Relaxed structures: P63/mmc TaS2(0001) on Pnma HfSi(001)

8 cells of TaS2(0001) on 3 of HfSi(001), with [11-20] along [100]; the film is strained by +3.1% and −2.0% in the plane and −0.6% along its normal. The learned potential PET-MAD placed the film on the substrate, for up to three pairs of terminations. DFT then relaxed up to 6 Å on each side of the interface, with the rest of the substrate held and the rest of the film rigid, and the same atoms of each slab alone.

The interface (30 Hf, 32 S, 30 Si and 16 Ta atoms), relaxed in r2SCAN+rVV10:
108
Lattice="0 6.8534 0 -11.2826 0 0 0 0 36" pbc="T T F"
Si -8.462 0.242 6.506
Si -4.702 0.242 6.506
Si -0.941 0.242 6.506
Hf -10.345 2.042 6.613
Hf -6.584 2.042 6.613
Hf -2.823 2.042 6.613
Si -8.462 3.749 7.535
Si -4.701 3.749 7.535
Si -0.941 3.749 7.535
Hf -10.344 5.686 7.752
Hf -6.583 5.686 7.752
Hf -2.822 5.686 7.752
Hf -8.463 1.23 9.092
Hf -4.702 1.23 9.092
Hf -0.941 1.23 9.092
Si -10.343 3.162 9.112
Si -6.582 3.162 9.112
Si -2.821 3.162 9.112
Hf -8.462 4.644 10.342
Hf -4.701 4.644 10.342
Hf -0.94 4.644 10.342
Si -10.343 6.571 10.305
Si -6.582 6.571 10.305
Si -2.821 6.571 10.305
Si -8.462 0.294 11.736
Si -4.701 0.294 11.736
Si -0.94 0.294 11.736
Hf -10.342 2.225 11.664
Hf -6.582 2.225 11.664
Hf -2.821 2.225 11.664
Si -8.462 3.721 12.892
Si -4.701 3.721 12.892
Si -0.94 3.721 12.892
Hf -10.342 5.652 12.965
Hf -6.582 5.652 12.965
Hf -2.821 5.652 12.965
Hf -8.463 1.194 14.313
Hf -4.726 1.204 14.296
Hf -0.923 1.207 14.297
Si -10.33 3.133 14.338
Si -6.597 3.134 14.331
Si -2.826 3.123 14.377
Hf -8.463 4.656 15.547
Hf -4.733 4.67 15.5
Hf -0.921 4.671 15.491
Si -2.827 6.589 15.476
Si -10.329 6.568 15.573
Si -6.6 6.564 15.57
Hf -6.583 2.269 16.844
Hf -10.338 2.261 16.86
Si -4.709 0.269 17.021
Si -0.948 0.273 17.008
Hf -2.839 2.241 17.011
Si -8.462 0.318 17.106
Si -4.734 3.706 18.018
Si -0.93 3.7 17.998
Hf -2.823 5.488 18
Si -8.455 3.603 18.1
Hf -10.357 5.548 18.352
Hf -6.597 5.565 18.389
S -11.197 0.515 20.317
S -5.649 0.518 20.309
S -2.79 2.226 20.327
S -8.429 2.323 20.407
S -11.234 4.048 20.432
S -5.654 3.979 20.408
S -8.475 5.728 20.352
S -2.803 5.679 20.455
Ta -3.753 0.582 21.925
Ta -6.539 2.248 21.941
Ta -0.898 2.229 21.894
Ta -6.545 5.713 21.943
Ta -9.345 0.597 21.956
Ta -3.726 3.916 21.952
Ta -9.344 3.976 21.996
Ta -0.86 5.727 21.991
S -2.815 5.685 23.446
S -5.612 0.54 23.477
S -11.238 0.583 23.475
S -2.763 2.244 23.458
S -8.412 2.28 23.514
S -11.275 3.959 23.477
S -5.622 3.985 23.478
S -8.425 5.72 23.478
S -7.566 0.551 26.439
S -1.924 0.551 26.439
S -10.386 2.265 26.439
S -4.745 2.265 26.439
S -7.566 3.978 26.439
S -1.924 3.978 26.439
S -10.386 5.691 26.439
S -4.745 5.691 26.439
Ta -9.465 0.553 27.976
Ta -3.824 0.553 27.976
Ta -6.644 2.266 27.976
Ta -1.003 2.266 27.976
Ta -9.465 3.98 27.976
Ta -3.824 3.98 27.976
Ta -6.644 5.693 27.976
Ta -1.003 5.693 27.976
S -7.565 0.55 29.53
S -1.924 0.55 29.53
S -10.386 2.264 29.53
S -4.744 2.264 29.53
S -7.565 3.977 29.53
S -1.924 3.977 29.53
S -10.386 5.69 29.53
S -4.744 5.69 29.53

The strained slab of P63/mmc TaS2(0001) alone (32 S and 16 Ta atoms), relaxed in r2SCAN+rVV10:
48
Lattice="0 6.8534 0 -11.2826 0 0 0 0 22.4" pbc="T T F"
S -11.278 0.535 6.622
S -5.636 0.535 6.622
S -8.457 2.248 6.622
S -2.816 2.249 6.623
S -11.278 3.962 6.622
S -5.636 3.962 6.622
S -8.457 5.675 6.623
S -2.816 5.675 6.622
Ta -9.364 0.537 8.171
Ta -3.722 0.535 8.171
Ta -6.544 2.249 8.171
Ta -0.901 2.248 8.171
Ta -9.364 3.961 8.171
Ta -3.724 3.963 8.171
Ta -6.543 5.675 8.171
Ta -0.903 5.677 8.171
S -11.28 0.535 9.712
S -5.639 0.536 9.712
S -8.46 2.249 9.712
S -2.818 2.249 9.712
S -11.281 3.962 9.712
S -5.639 3.962 9.712
S -8.46 5.676 9.711
S -2.819 5.675 9.713
S -7.629 0.534 12.673
S -1.988 0.534 12.673
S -10.45 2.248 12.673
S -4.808 2.248 12.673
S -7.629 3.961 12.673
S -1.988 3.961 12.673
S -10.45 5.675 12.673
S -4.808 5.675 12.673
Ta -9.528 0.536 14.21
Ta -3.887 0.536 14.21
Ta -6.708 2.249 14.21
Ta -1.067 2.249 14.21
Ta -9.528 3.963 14.21
Ta -3.887 3.963 14.21
Ta -6.708 5.676 14.21
Ta -1.067 5.676 14.21
S -7.628 0.533 15.763
S -1.987 0.533 15.763
S -10.449 2.247 15.763
S -4.808 2.247 15.763
S -7.628 3.96 15.763
S -1.987 3.96 15.763
S -10.449 5.673 15.763
S -4.808 5.673 15.763
